Relaxed point defects in Ge4Te3S (P2/c)

Each is one defect in a periodic cell, named by the atoms that it adds and removes. Nearby atoms may have rearranged, and its site needn't be the most stable one. Unless it was free, the lattice is the bulk crystal's, which may come from another functional.

One S vacancy (Ge24S5Te18, charge +2), relaxed in r2SCAN+rVV10:
47
Lattice="-7.1144 -8.6115 0.0219 2.4807 -8.6115 -6.72 4.6338 -8.6115 6.6981" pbc="T T T"
Ge -2.262 -14.69 -6.313
Te -1.767 -11.893 -5.142
Te 1.782 -9.707 -4.991
Ge -0.529 -18.404 -3.413
Ge -0.497 -14.04 -3.36
Ge -0.569 -9.868 -3.407
Ge -4.357 -15.942 -3.198
Ge -4.031 -11.614 -3.237
Ge 3.085 -11.571 -3.215
Te 0.577 -20.328 -1.733
Te 0.658 -16.115 -1.722
Te -2.996 -14.049 -1.663
Te 4.193 -14.014 -1.676
Te 0.493 -11.872 -1.728
Te 0.399 -7.586 -1.651
Te 0.614 -3.132 -1.665
S -3.117 -18.528 -1.562
S -3.071 -9.972 -1.643
Ge 1.952 -18.415 -0.228
Ge -5.125 -9.839 -0.157
Ge -1.915 -2.835 -0.182
Ge -1.887 -20.124 -0.138
Ge -1.967 -11.548 -0.139
Ge 1.991 -9.882 -0.142
Ge -1.896 -16.027 0.125
Ge 5.291 -16.008 0.079
Ge 1.95 -14.309 0.126
Ge -1.963 -7.205 0.098
Ge 1.913 -5.696 0.176
S 3.042 -15.953 1.627
S 2.99 -7.394 1.602
Te -0.535 -22.724 1.695
Te -0.642 -18.293 1.731
Te -0.623 -14.086 1.658
Te -4.233 -11.914 1.718
Te 2.944 -11.797 1.691
Te -0.739 -9.659 1.656
Te -0.631 -5.402 1.673
Ge 4.024 -14.328 3.125
Ge -3.094 -14.301 3.167
Ge 0.59 -15.978 3.286
Ge 4.19 -9.795 3.341
Ge 0.567 -7.368 3.307
Ge 0.622 -11.461 3.47
Te 1.666 -13.913 5.016
Te -1.708 -16.07 5.123
S 1.557 -9.81 5.056

One S vacancy (Ge24S5Te18, charge -2), loosely relaxed in r2SCAN+rVV10:
47
Lattice="-7.1144 -8.6115 0.0219 2.4807 -8.6115 -6.72 4.6338 -8.6115 6.6981" pbc="T T T"
Ge -1.677 -16.211 -4.971
Te -1.673 -11.839 -5.012
Te 1.845 -9.663 -5.046
Ge -4.023 -15.891 -3.587
Ge -0.533 -14.35 -3.608
Ge -0.624 -18.303 -3.465
Ge 2.988 -11.975 -3.501
Ge -0.486 -9.82 -3.406
Ge -3.989 -11.581 -3.116
Te 0.782 -16.138 -1.754
Te 0.907 -7.486 -1.837
Te 0.578 -20.405 -1.667
Te -2.824 -13.995 -1.722
Te 4.288 -13.959 -1.749
Te 0.691 -11.708 -1.692
Te 0.588 -3.239 -1.72
S -3.029 -9.852 -1.598
S -3.016 -18.207 -1.398
Ge -1.91 -20.057 -0.173
Ge 1.967 -18.448 -0.19
Ge -1.854 -11.491 -0.17
Ge 1.982 -9.742 -0.176
Ge -1.949 -2.946 -0.201
Ge -1.965 -16.229 0.032
Ge -5.003 -9.565 -0.016
Ge 1.952 -22.99 0.082
Ge 5.154 -16.103 0.099
Ge 2.037 -14.371 0.103
Ge 2.016 -5.728 0.059
S 3.142 -16.049 1.474
S 3.16 -7.348 1.538
Te -0.606 -22.634 1.575
Te -0.488 -14.021 1.633
Te -4.14 -11.805 1.628
Te -0.533 -5.446 1.62
Te -0.64 -18.296 1.737
Te 2.914 -11.832 1.656
Te -0.738 -9.603 1.75
Ge -2.958 -14.187 3.136
Ge 0.63 -15.928 3.337
Ge 4.175 -14.016 3.349
Ge 4.121 -9.872 3.322
Ge 0.578 -7.437 3.272
Ge 0.516 -11.715 3.413
Te -1.721 -16.147 4.91
S 1.569 -9.906 5.097
Te 1.848 -14.151 5.171

One S vacancy (Ge24S5Te18, charge -1, atomic moments summing to 0.6 μB), loosely relaxed in r2SCAN+rVV10:
47
Lattice="-7.1144 -8.6115 0.0219 2.4807 -8.6115 -6.72 4.6338 -8.6115 6.6981" pbc="T T T"
Te -1.649 -11.843 -5.014
Te 1.86 -9.637 -5.021
Ge -1.751 -16.204 -4.856
Ge -4.103 -15.983 -3.61
Ge -0.561 -18.3 -3.482
Ge -0.529 -14.39 -3.534
Ge 2.994 -11.984 -3.505
Ge -0.506 -9.854 -3.409
Ge -3.966 -11.607 -3.169
Te 0.888 -7.482 -1.808
Te 0.78 -16.112 -1.702
Te -2.828 -13.952 -1.684
Te 4.289 -13.909 -1.708
Te 0.697 -11.702 -1.689
S -3.018 -9.889 -1.652
Te 0.635 -3.171 -1.683
Te 0.62 -20.392 -1.647
S -2.983 -18.201 -1.387
Ge -1.891 -20.059 -0.174
Ge 1.982 -18.504 -0.19
Ge -1.881 -11.542 -0.221
Ge -5.086 -9.733 -0.155
Ge 1.971 -9.734 -0.187
Ge -1.939 -2.962 -0.246
Ge -1.987 -16.262 0.011
Ge 1.993 -5.698 0.046
Ge 1.987 -23.039 0.089
Ge 5.173 -16.077 0.067
Ge 2.004 -14.28 0.079
Te -0.573 -22.646 1.579
S 3.13 -15.901 1.571
S 3.13 -7.327 1.558
Te -0.503 -13.97 1.666
Te -4.108 -11.797 1.665
Te 2.952 -11.801 1.683
Te -0.69 -9.57 1.735
Te -0.556 -5.443 1.65
Te -0.612 -18.25 1.758
Ge -2.992 -14.22 3.092
Ge 4.073 -14.191 3.147
Ge 0.598 -15.905 3.322
Ge 4.156 -9.862 3.321
Ge 0.566 -7.457 3.266
Ge 0.531 -11.713 3.379
Te -1.731 -16.114 4.981
S 1.583 -9.889 5.121
Te 1.9 -14.125 5.163

One S vacancy (Ge24S5Te18, charge -3, atomic moments summing to 0.6 μB), relaxed in r2SCAN+rVV10:
47
Lattice="-7.1144 -8.6115 0.0219 2.4807 -8.6115 -6.72 4.6338 -8.6115 6.6981" pbc="T T T"
Te 1.859 -9.662 -5.057
Ge -1.715 -16.202 -4.977
Te -1.665 -11.848 -5.002
Ge -3.959 -16.012 -3.595
Ge -0.534 -14.381 -3.629
Ge -0.602 -18.272 -3.525
Ge 3.008 -11.945 -3.505
Ge -0.44 -9.765 -3.383
Ge -3.977 -11.597 -3.117
Te 0.584 -20.412 -1.672
Te 0.775 -16.153 -1.74
Te -2.85 -14.022 -1.722
Te 4.292 -13.955 -1.743
Te 0.705 -11.691 -1.7
Te 0.69 -7.511 -1.694
Te 0.598 -3.247 -1.716
S -2.999 -9.866 -1.62
S -3.019 -18.184 -1.411
Ge -1.894 -20.06 -0.186
Ge 1.964 -18.488 -0.205
Ge -1.846 -11.527 -0.194
Ge 1.966 -9.715 -0.178
Ge -1.946 -2.958 -0.202
Ge -1.972 -16.239 0.022
Ge -4.913 -9.482 0.007
Ge 1.982 -5.746 0.033
Ge 1.95 -22.968 0.104
Ge 5.171 -16.07 0.123
Ge 2.045 -14.364 0.102
S 3.144 -16.021 1.494
S 3.15 -7.35 1.534
Te -0.6 -22.659 1.615
Te -0.496 -14.013 1.625
Te -4.13 -11.791 1.612
Te 2.922 -11.831 1.644
Te -0.536 -5.412 1.638
Te -0.637 -18.297 1.748
Te -0.701 -9.606 1.724
Ge -2.967 -14.192 3.122
Ge 0.621 -15.902 3.347
Ge 4.135 -9.883 3.329
Ge 0.547 -7.439 3.256
Ge 4.175 -14.054 3.368
Ge 0.535 -11.741 3.411
Te -1.732 -16.137 4.904
Te 1.803 -14.081 5.137
S 1.561 -9.931 5.092

One Te vacancy (Ge24S6Te17, charge +2), relaxed in r2SCAN+rVV10:
47
Lattice="-7.1144 -8.6115 0.0219 2.4807 -8.6115 -6.72 4.6338 -8.6115 6.6981" pbc="T T T"
S -1.627 -16.085 -5.035
Te 1.74 -9.69 -5.032
Ge -0.625 -14.439 -3.545
Ge -0.515 -18.473 -3.38
Ge -4.098 -16.001 -3.401
Ge -0.542 -9.789 -3.36
Ge 3.074 -11.583 -3.189
Ge -4.02 -11.398 -3.043
Te 0.538 -7.657 -1.829
Te 0.649 -20.364 -1.654
Te 0.732 -16.219 -1.671
Te -2.924 -14.044 -1.701
Te 4.199 -13.978 -1.713
Te 0.544 -11.761 -1.7
Te 0.57 -3.15 -1.664
S -3.059 -18.521 -1.643
S -3.165 -9.84 -1.473
Ge -1.881 -20.113 -0.155
Ge 1.973 -18.433 -0.212
Ge 1.942 -9.867 -0.206
Ge -1.924 -2.799 -0.221
Ge -1.913 -11.549 -0.087
Ge -5.261 -9.816 -0.061
Ge 5.208 -15.942 0.148
Ge 1.947 -14.258 0.122
Ge -1.911 -7.428 0.115
Ge 1.924 -22.897 0.171
Ge -1.902 -15.988 0.16
Ge 1.929 -5.715 0.158
S 3.046 -15.882 1.594
Te 2.937 -11.816 1.643
S 3.055 -7.334 1.62
Te -0.6 -22.638 1.689
Te -0.602 -18.281 1.709
Te -0.592 -14.042 1.665
Te -4.228 -11.887 1.711
Te -0.685 -9.718 1.698
Te -0.617 -5.488 1.651
Ge -3.086 -14.266 3.193
Ge 4.001 -14.254 3.16
Ge 0.589 -15.941 3.344
Ge 4.146 -9.854 3.263
Ge 0.597 -7.361 3.296
Ge 0.646 -11.575 3.473
Te 1.727 -13.984 5.041
S 1.642 -9.839 4.995
Te -1.723 -16.076 5.103

One Te vacancy (Ge24S6Te17, charge -2), relaxed in r2SCAN+rVV10:
47
Lattice="-7.1144 -8.6115 0.0219 2.4807 -8.6115 -6.72 4.6338 -8.6115 6.6981" pbc="T T T"
S -1.578 -15.962 -5.134
Te -1.768 -11.894 -4.977
Te 1.732 -9.711 -4.985
Ge -0.662 -14.292 -3.55
Ge -0.535 -18.411 -3.277
Ge -4.112 -16.001 -3.322
Ge -4.266 -11.385 -3.262
Ge -0.615 -9.881 -3.329
Ge 3.087 -11.555 -3.075
Te 0.728 -16.166 -1.679
Te -2.905 -14.036 -1.653
Te 4.186 -13.953 -1.662
Te 0.687 -7.546 -1.704
Te 0.546 -3.191 -1.681
Te 0.545 -20.401 -1.618
Te 0.549 -11.77 -1.623
S -3.127 -9.885 -1.567
S -3.118 -18.49 -1.484
Ge 1.801 -18.483 -0.089
Ge -2 -11.553 -0.107
Ge -5.298 -9.921 -0.13
Ge 1.885 -9.824 -0.086
Ge -2.026 -3.026 -0.098
Ge 1.853 -23.018 -0.006
Ge 1.855 -5.543 0.012
Ge -1.876 -19.916 0.195
Ge 5.103 -16.035 0.194
Ge 1.973 -14.142 0.23
Ge -1.95 -7.393 0.16
Ge -1.888 -16.047 0.296
S 3.077 -15.933 1.585
S 3.11 -7.333 1.582
Te -0.608 -22.704 1.66
Te -0.603 -14.028 1.72
Te -4.227 -11.857 1.742
Te -0.604 -5.448 1.685
Te 2.965 -11.746 1.822
Te -0.741 -9.687 1.762
Ge -1.046 -18.25 2.028
Ge 0.277 -16.289 3.158
Ge -3.13 -14.299 3.18
Ge 4.002 -14.257 3.188
Ge 0.541 -7.333 3.395
Ge 0.558 -11.553 3.635
Te -1.853 -16.284 4.909
Te 1.673 -14.048 4.977
S 1.359 -9.91 5.327

One Te vacancy (Ge24S6Te17, charge +1, atomic moments summing to 0.5 μB), loosely relaxed in r2SCAN+rVV10:
47
Lattice="-7.1144 -8.6115 0.0219 2.4807 -8.6115 -6.72 4.6338 -8.6115 6.6981" pbc="T T T"
Te 1.659 -9.736 -5.109
S -1.748 -16.058 -4.993
Ge -0.66 -14.341 -3.567
Ge -3.98 -15.999 -3.502
Ge -0.463 -18.435 -3.364
Ge -0.555 -9.753 -3.355
Ge 3.093 -11.594 -3.214
Ge -3.977 -11.58 -3.092
Te 0.655 -16.128 -1.768
Te 0.513 -7.626 -1.8
Te 0.676 -20.339 -1.654
S -3.069 -18.514 -1.66
Te -2.914 -14.053 -1.703
Te 4.187 -13.954 -1.733
Te 0.558 -11.744 -1.716
Te 0.735 -3.231 -1.742
S -3.097 -9.912 -1.532
Ge -1.851 -20.089 -0.166
Ge 1.979 -9.854 -0.228
Ge 2.007 -18.458 -0.087
Ge -1.887 -11.537 -0.113
Ge -5.216 -9.885 -0.125
Ge -1.807 -7.411 0.028
Ge 4.362 -19.915 0.149
Ge 5.208 -15.963 0.133
Ge 1.937 -14.255 0.111
Ge 1.95 -22.927 0.181
Ge -1.897 -16.031 0.202
Ge 1.973 -5.716 0.185
S 3.034 -15.879 1.587
Te 2.958 -11.803 1.63
S 3.09 -7.342 1.634
Te -0.608 -5.468 1.606
Te -0.607 -22.645 1.664
Te -0.537 -18.279 1.697
Te -0.578 -14.064 1.681
Te -4.202 -11.896 1.705
Te -0.673 -9.7 1.698
Ge -3.079 -14.27 3.208
Ge 4.03 -14.231 3.161
Ge 0.53 -7.344 3.303
Ge 0.62 -15.927 3.369
Ge 4.199 -9.924 3.373
Ge 0.685 -11.548 3.48
S 1.716 -9.87 4.984
Te -1.725 -16.098 5.103
Te 1.744 -13.924 5.075

One Te vacancy (Ge24S6Te17, charge -3, atomic moments summing to 0.6 μB), loosely relaxed in r2SCAN+rVV10:
47
Lattice="-7.1144 -8.6115 0.0219 2.4807 -8.6115 -6.72 4.6338 -8.6115 6.6981" pbc="T T T"
S -1.589 -15.905 -5.112
Te -1.733 -11.828 -5.038
Te 1.775 -9.692 -4.954
Ge -0.693 -14.251 -3.506
Ge -0.533 -18.404 -3.267
Ge -4.145 -16.015 -3.334
Ge -4.209 -11.413 -3.323
Ge -0.614 -9.876 -3.348
Ge 3.091 -11.535 -3.084
Te 0.696 -16.173 -1.666
Te -2.906 -14.019 -1.65
Te 0.683 -7.539 -1.688
Te 0.599 -3.219 -1.688
Te 0.56 -20.338 -1.573
Te 4.155 -13.99 -1.642
Te 0.554 -11.769 -1.628
S -3.111 -9.917 -1.598
S -3.105 -18.484 -1.483
Ge -5.291 -9.932 -0.151
Ge -1.98 -2.965 -0.237
Ge -2.007 -11.579 -0.124
Ge 1.879 -9.843 -0.056
Ge 1.811 -23.001 -0.008
Ge 1.826 -5.516 0.017
Ge -1.888 -19.973 0.16
Ge 1.366 -18.413 0.205
Ge 5.069 -16.05 0.182
Ge -1.955 -7.346 0.181
Ge -1.924 -16.074 0.297
Ge 1.926 -14.147 0.27
S 3.032 -15.947 1.629
S 3.083 -7.348 1.606
Te -0.631 -22.703 1.671
Ge -0.693 -18.284 1.72
Te -0.633 -14.086 1.739
Te -0.593 -5.457 1.725
Te -4.204 -11.874 1.76
Te 2.93 -11.788 1.814
Te -0.735 -9.683 1.761
Ge 0.243 -16.349 3.182
Ge -3.174 -14.335 3.192
Ge 3.957 -14.261 3.202
Ge 0.516 -7.408 3.424
Ge 0.665 -11.448 3.685
Te -1.886 -16.306 4.97
Te 1.676 -14.013 5.004
S 1.698 -9.896 5.103

One Ge vacancy (Ge23S6Te18, charge -2), loosely relaxed in r2SCAN+rVV10:
47
Lattice="-7.1144 -8.6115 0.0219 2.4807 -8.6115 -6.72 4.6338 -8.6115 6.6981" pbc="T T T"
S -1.607 -15.909 -5.117
Te -1.732 -11.82 -4.987
Te 1.813 -9.572 -4.952
Ge -0.688 -14.319 -3.597
Ge -0.541 -18.442 -3.359
Ge -0.487 -9.781 -3.307
Ge -4.039 -11.58 -3.166
Ge 3.113 -11.532 -3.167
Te 0.58 -20.376 -1.679
Te 0.674 -16.152 -1.726
Te -2.982 -14.007 -1.74
Te 4.18 -13.968 -1.73
Te 0.59 -11.771 -1.683
Te 0.608 -7.553 -1.671
S -3.086 -18.523 -1.596
S -3.088 -9.896 -1.589
Te 0.567 -3.133 -1.65
Ge 1.918 -18.45 -0.165
Ge -1.977 -11.669 -0.209
Ge 1.973 -9.844 -0.212
Ge -5.176 -9.818 -0.128
Ge -1.852 -20.33 -0.023
Ge 1.898 -5.732 0.028
Ge -1.867 -2.833 -0.003
Ge -1.932 -15.986 0.105
Ge 1.949 -14.305 0.116
Ge -1.833 -7.455 0.066
Ge 1.926 -22.904 0.194
Ge 5.248 -15.904 0.186
S 3.097 -15.914 1.594
S 3.059 -7.333 1.561
Te -0.633 -5.475 1.626
Te -0.607 -22.595 1.676
Te -0.731 -18.292 1.709
Te -0.589 -14.064 1.651
Te -4.21 -11.847 1.69
Te 2.902 -11.84 1.676
Te -0.711 -9.681 1.74
Ge -3.109 -14.289 3.155
Ge 4.111 -14.283 3.219
Ge 4.092 -9.818 3.34
Ge 0.478 -7.426 3.287
Ge 0.563 -15.975 3.362
Ge 0.638 -11.566 3.554
Te -1.789 -16.142 4.988
Te 1.697 -13.99 5.037
S 1.543 -9.886 5.135

One interstitial S atom (Ge24S7Te18, charge -2), relaxed in r2SCAN+rVV10:
49
Lattice="-7.1144 -8.6115 0.0219 2.4807 -8.6115 -6.72 4.6338 -8.6115 6.6981" pbc="T T T"
Te -1.725 -11.859 -5.06
Te 1.807 -9.721 -5.044
Ge 2.971 -11.866 -3.522
Ge -0.392 -18.33 -3.354
Ge -4.076 -16.065 -3.355
Ge -0.634 -14.198 -3.431
Ge -0.544 -9.888 -3.358
Ge -3.996 -11.682 -3.136
S 3.86 -10.183 -2.143
Te 0.479 -12.161 -1.895
Te 0.812 -7.668 -1.677
Te 0.598 -3.254 -1.662
Te 0.652 -20.187 -1.552
Te 0.594 -16.16 -1.645
Te -2.967 -14.099 -1.563
Te 4.13 -13.968 -1.608
S -2.978 -9.962 -1.611
Ge 1.982 -9.956 -0.53
Ge -1.847 -11.609 -0.151
Ge -1.934 -2.805 -0.216
Ge -2.068 -19.847 -0.123
Ge 2.05 -18.265 -0.094
Ge -5.107 -9.728 -0.132
Ge -1.937 -7.626 0.044
Ge 5.104 -16.062 0.116
Ge 1.823 -5.432 0.148
Ge 1.981 -23.095 0.165
Ge 1.89 -14.298 0.224
Ge -2.014 -15.755 0.453
S -3.206 -17.817 0.618
S -4.04 -7.762 1.355
Te -4.171 -11.804 1.648
Te -0.766 -5.645 1.594
Te -0.557 -22.714 1.7
S 3.072 -15.965 1.652
Te 2.923 -12.048 1.746
Te -0.55 -9.749 1.69
Te -0.504 -13.751 1.937
S 2.973 -6.842 1.947
Te -0.393 -18.357 1.962
Ge 4.21 -9.827 3.083
Ge 4.089 -14.201 3.208
Ge 0.582 -7.371 3.348
Ge 0.521 -15.919 3.411
Ge -3.075 -13.924 3.456
Ge 0.6 -11.631 3.569
Te -1.848 -16.119 4.988
Te 1.765 -14.03 5.113
S 1.592 -9.626 5.236

One interstitial S atom (Ge24S7Te18, charge -1, atomic moments summing to 0.7 μB), relaxed in r2SCAN+rVV10:
49
Lattice="-7.1144 -8.6115 0.0219 2.4807 -8.6115 -6.72 4.6338 -8.6115 6.6981" pbc="T T T"
S -1.598 -16.315 -5.345
Te -1.711 -11.893 -5.048
Te 1.798 -9.727 -5.038
Ge 2.973 -11.868 -3.513
Ge -0.366 -18.356 -3.352
Ge -4.097 -16.081 -3.379
Ge -0.619 -14.217 -3.438
Ge -0.545 -9.887 -3.34
Ge -3.986 -11.664 -3.133
S -3.249 -18.79 -2.119
Te 0.482 -12.129 -1.864
Te 0.786 -7.692 -1.695
Te 0.601 -3.249 -1.654
Te 0.661 -20.214 -1.582
Te 0.598 -16.144 -1.601
Te -3.003 -14.096 -1.561
Te 4.128 -13.97 -1.613
S -2.98 -9.964 -1.592
Ge 2.007 -9.943 -0.562
Ge -1.939 -2.825 -0.209
Ge -2.058 -19.837 -0.134
Ge 2.051 -18.281 -0.112
Ge -1.851 -11.614 -0.135
Ge -5.122 -9.72 -0.125
Ge 1.973 -23.057 0.142
Ge 5.12 -16.057 0.12
Ge -1.953 -7.622 0.068
Ge 1.909 -14.307 0.234
Ge 1.816 -5.449 0.158
Ge -2.071 -15.714 0.467
S -3.192 -17.807 0.625
S 3.077 -15.972 1.633
Te -0.772 -5.641 1.617
Te -0.552 -22.713 1.684
Te 2.943 -12.043 1.725
Te -4.183 -11.804 1.66
Te -0.555 -9.756 1.688
Te -0.359 -18.341 1.949
Te -0.497 -13.782 1.92
S 2.954 -6.85 1.948
Ge 4.256 -9.829 3.115
Ge 4.096 -14.181 3.187
Ge 0.508 -15.923 3.405
Ge -3.089 -13.935 3.449
Ge 0.564 -7.367 3.364
Ge 0.618 -11.617 3.575
Te -1.852 -16.132 4.963
Te 1.773 -14.025 5.083
S 1.603 -9.655 5.22

One interstitial Te atom (Ge24S6Te19, charge -2), relaxed in r2SCAN+rVV10:
49
Lattice="-7.1144 -8.6115 0.0219 2.4807 -8.6115 -6.72 4.6338 -8.6115 6.6981" pbc="T T T"
Te -1.739 -11.907 -5.081
Te 1.78 -9.753 -5.061
Ge -0.624 -14.208 -3.49
Ge 2.918 -11.912 -3.528
Ge -0.531 -9.904 -3.368
Ge -0.4 -18.334 -3.348
Ge -4.067 -16.112 -3.336
Ge -3.943 -11.724 -3.115
S 3.752 -10.244 -2.113
Te 0.457 -12.201 -1.908
Te 0.649 -16.239 -1.771
Te 0.742 -7.69 -1.73
Te 0.608 -3.353 -1.655
S -2.968 -10.008 -1.604
Te 0.625 -20.175 -1.529
Te -2.954 -14.164 -1.542
Te 4.058 -13.942 -1.528
Ge 1.831 -9.979 -0.555
Ge -1.933 -2.844 -0.231
Ge -2.057 -19.843 -0.105
Ge 2.09 -18.237 -0.097
Ge -1.843 -11.613 -0.109
Ge -5.071 -9.721 -0.125
Ge -1.938 -7.655 0.022
Ge -1.326 -15.643 0.055
Ge 1.811 -5.396 0.139
Ge 1.978 -23.093 0.184
Ge 5.084 -16.077 0.153
Ge 1.933 -14.282 0.292
Te -3.193 -17.471 0.65
S -4.081 -7.814 1.318
Te -0.795 -5.661 1.548
Te -4.225 -11.819 1.628
Te -0.57 -22.761 1.709
S 3.055 -15.98 1.677
Te 2.909 -12.025 1.737
Te -0.587 -9.747 1.687
Te -0.361 -18.439 2.004
Te -0.63 -13.719 2.013
S 2.721 -6.675 2.107
Ge 4.101 -14.142 3.247
Ge 4.332 -9.819 3.255
Ge 0.762 -7.263 3.283
Ge 0.478 -15.911 3.389
Ge -3.096 -13.877 3.537
Ge 0.59 -11.622 3.579
Te -1.913 -16.127 4.972
Te 1.72 -14.052 5.096
S 1.595 -9.656 5.202

One interstitial Te atom (Ge24S6Te19, charge -1, atomic moments summing to 0.6 μB), relaxed in r2SCAN+rVV10:
49
Lattice="-7.1144 -8.6115 0.0219 2.4807 -8.6115 -6.72 4.6338 -8.6115 6.6981" pbc="T T T"
S -1.64 -16.349 -5.374
Te -1.732 -11.959 -5.055
Te 1.761 -9.756 -5.058
Ge -0.624 -14.192 -3.491
Ge 2.907 -11.896 -3.499
Ge -4.099 -16.145 -3.365
Ge -0.536 -9.878 -3.369
Ge -0.438 -18.359 -3.339
Ge -3.923 -11.704 -3.096
S 3.761 -10.223 -2.095
Te 0.449 -12.149 -1.87
Te 0.666 -16.212 -1.678
Te 0.719 -7.708 -1.728
Te 0.62 -20.209 -1.566
S -2.979 -10.004 -1.565
Te 0.62 -3.358 -1.628
Te -2.997 -14.141 -1.549
Te 4.075 -13.935 -1.545
Ge 1.852 -9.965 -0.548
Ge -1.923 -2.898 -0.216
Ge -2.022 -19.839 -0.117
Ge 2.105 -18.286 -0.124
Ge -1.857 -11.607 -0.077
Ge -5.088 -9.696 -0.113
Ge -1.375 -15.606 -0.029
Ge -1.967 -7.61 0.034
Ge 1.958 -23.046 0.148
Ge 5.121 -16.045 0.162
Ge 1.783 -5.428 0.156
Ge 1.964 -14.269 0.29
Te -3.125 -17.461 0.671
S 3.081 -15.986 1.649
Te -0.81 -5.636 1.576
Te -0.576 -22.756 1.703
Te 2.929 -11.995 1.735
Te -4.241 -11.825 1.654
Te -0.622 -9.733 1.7
Te -0.612 -13.842 1.931
Te -0.301 -18.441 1.994
S 2.656 -6.743 2.114
Ge 4.104 -14.108 3.246
Ge 4.394 -9.82 3.269
Ge 0.715 -7.249 3.302
Ge 0.522 -15.956 3.397
Ge -3.102 -13.918 3.49
Ge 0.609 -11.57 3.56
Te -1.89 -16.152 4.953
Te 1.712 -14.019 5.068
S 1.606 -9.765 5.126

One interstitial Ge atom (Ge25S6Te18, charge +4), loosely relaxed in r2SCAN+rVV10:
49
Lattice="-7.1144 -8.6115 0.0219 2.4807 -8.6115 -6.72 4.6338 -8.6115 6.6981" pbc="T T T"
S -1.482 -15.963 -5.127
Te -1.717 -11.877 -5.038
Te 1.858 -9.757 -4.991
Ge -0.578 -18.443 -3.461
Ge -0.601 -14.276 -3.501
Ge -0.526 -9.907 -3.396
Ge -4.039 -16.061 -3.252
Ge -4.02 -11.66 -3.179
Ge 3.128 -11.679 -3.209
Te 4.28 -14.142 -1.81
Te 0.672 -7.503 -1.776
Te 0.653 -16.18 -1.715
Te -2.917 -13.98 -1.667
Te 0.594 -11.847 -1.674
S -3.089 -9.968 -1.669
Te 0.537 -3.24 -1.741
Te 0.467 -20.35 -1.628
S -3.107 -18.452 -1.583
Ge 1.791 -9.776 -0.327
Ge -1.744 -19.735 -0.181
Ge -1.939 -11.536 -0.206
Ge -5.194 -9.929 -0.235
Ge 1.896 -18.444 -0.035
Ge -1.865 -2.951 -0.049
Ge 2.028 -23 0.093
Ge 5.301 -16.248 0.116
Ge 1.853 -14.51 0.14
Ge 1.939 -5.681 0.149
Ge -1.948 -15.959 0.226
Ge -1.895 -7.359 0.229
Ge 4.236 -13.146 0.785
Te -0.348 -22.834 1.565
S 3.049 -16.187 1.593
S 3.076 -7.316 1.603
Te -0.535 -14.04 1.661
Te -4.187 -11.86 1.657
Te -0.745 -9.643 1.686
Te -0.572 -5.434 1.681
Te -0.73 -18.233 1.76
Te 2.546 -11.35 1.808
Ge 3.93 -14.484 3.166
Ge -3.052 -14.294 3.17
Ge 0.579 -15.98 3.332
Ge 0.427 -7.484 3.335
Ge 4.056 -9.722 3.506
Ge 0.521 -11.482 3.717
Te 1.774 -13.975 4.93
Te -1.746 -16.115 5.001
S 1.575 -9.862 5.167

One interstitial Ge atom (Ge25S6Te18, charge +2), relaxed in r2SCAN+rVV10:
49
Lattice="-7.1144 -8.6115 0.0219 2.4807 -8.6115 -6.72 4.6338 -8.6115 6.6981" pbc="T T T"
S -1.548 -15.992 -5.13
Te -1.654 -11.87 -5.077
Te 1.834 -9.723 -5.04
Ge -0.686 -14.278 -3.559
Ge -0.534 -9.898 -3.367
Ge -4.133 -16.128 -3.324
Ge -0.712 -18.503 -3.17
Ge 3.118 -11.605 -3.201
Ge -3.975 -11.505 -3.183
S -2.755 -18.585 -1.76
Te 0.712 -20.394 -1.686
Te -2.982 -13.972 -1.691
Te 4.192 -13.998 -1.677
Te 0.61 -11.867 -1.74
Te 0.727 -7.605 -1.692
Te 0.68 -3.201 -1.677
Te 0.542 -16.175 -1.619
S -3.018 -9.881 -1.607
Ge -1.889 -2.946 -0.193
Ge -1.807 -20.318 -0.122
Ge -1.652 -15.674 -0.107
Ge -1.913 -11.535 -0.131
Ge -5.201 -9.839 -0.113
Ge 1.808 -18.441 -0.038
Ge 1.575 -9.94 -0.048
Ge 1.881 -23.003 0.123
Ge -1.983 -7.392 0.136
Ge 1.749 -5.569 0.078
Ge 5.181 -16.039 0.196
Ge 1.956 -14.314 0.214
Ge -3.259 -17.475 0.874
Te -0.432 -18.346 1.639
S 3.101 -15.98 1.628
Te 3.003 -11.943 1.609
Te -0.545 -22.735 1.684
Te -0.567 -14.048 1.713
Te -4.163 -11.846 1.673
Te -0.543 -9.677 1.665
Te -0.672 -5.412 1.66
S 2.686 -7.052 1.907
Ge 4.011 -14.322 3.222
Ge 0.565 -7.313 3.257
Ge 0.521 -16.073 3.353
Ge -3.058 -14.103 3.359
Ge 0.664 -11.541 3.474
Ge 3.913 -9.903 3.542
Te -1.824 -16.199 4.944
S 1.835 -9.874 4.869
Te 1.739 -14.026 4.991

One interstitial Ge atom (Ge25S6Te18, charge +3, atomic moments summing to 0.7 μB), loosely relaxed in r2SCAN+rVV10:
49
Lattice="-7.1144 -8.6115 0.0219 2.4807 -8.6115 -6.72 4.6338 -8.6115 6.6981" pbc="T T T"
S -1.49 -15.955 -5.14
Te -1.723 -11.852 -5.037
Te 1.844 -9.753 -4.993
Ge -0.592 -14.266 -3.522
Ge -0.599 -18.455 -3.432
Ge -0.52 -9.912 -3.364
Ge -4.024 -16.092 -3.238
Ge -4.028 -11.652 -3.177
Ge 3.114 -11.693 -3.202
Te 4.279 -14.141 -1.855
Te 0.676 -16.182 -1.754
Te 0.692 -7.521 -1.783
Te -2.9 -13.982 -1.688
Te 0.606 -11.862 -1.664
S -3.085 -9.966 -1.656
Te 0.546 -3.209 -1.73
Te 0.442 -20.351 -1.605
S -3.12 -18.476 -1.586
Ge 1.778 -9.789 -0.275
Ge -1.782 -19.762 -0.153
Ge -1.946 -11.555 -0.192
Ge -5.192 -9.91 -0.202
Ge -1.882 -2.946 -0.066
Ge 1.91 -18.421 -0.038
Ge 2.02 -22.956 0.109
Ge 5.308 -16.237 0.109
Ge 1.872 -14.525 0.126
Ge 1.942 -5.685 0.126
Ge -1.94 -15.964 0.213
Ge -1.918 -7.386 0.188
Ge 4.178 -13.184 0.794
Te -0.38 -22.85 1.609
S 3.057 -16.209 1.565
Te -0.505 -14.051 1.644
S 3.098 -7.309 1.591
Te -0.576 -5.447 1.643
Te -4.197 -11.869 1.654
Te -0.771 -9.655 1.679
Te -0.742 -18.227 1.767
Te 2.574 -11.333 1.863
Ge 3.972 -14.485 3.164
Ge -3.037 -14.273 3.175
Ge 0.6 -15.963 3.338
Ge 0.455 -7.491 3.3
Ge 4.078 -9.681 3.518
Ge 0.502 -11.479 3.705
Te 1.777 -13.955 4.922
Te -1.725 -16.093 5.012
S 1.544 -9.842 5.167
